Relaxed crystal structures

Ba7Al10 (R-3m), relaxed in r2SCAN:
{"group": "R-3m", "cell": {"a": 6.06, "c": 49.345}, "sites": [["Ba", "3a", 0, 0, 0], ["Ba", "6c", 0, 0, 0.1399], ["Ba", "6c", 0, 0, 0.3707], ["Ba", "6c", 0, 0, 0.4468], ["Al", "6c", 0, 0, 0.2168], ["Al", "6c", 0, 0, 0.2985], ["Al", "18h", 0.1576, 0.8424, 0.9247]]}

YAl3 (R-3m), relaxed in PBEsol:
{"group": "R-3m", "cell": {"a": 6.123, "c": 21.045}, "sites": [["Y", "3a", 0, 0, 0], ["Y", "6c", 0, 0, 0.2184], ["Al", "9e", 0.5, 0, 0], ["Al", "18h", 0.1484, 0.8516, 0.5564]]}
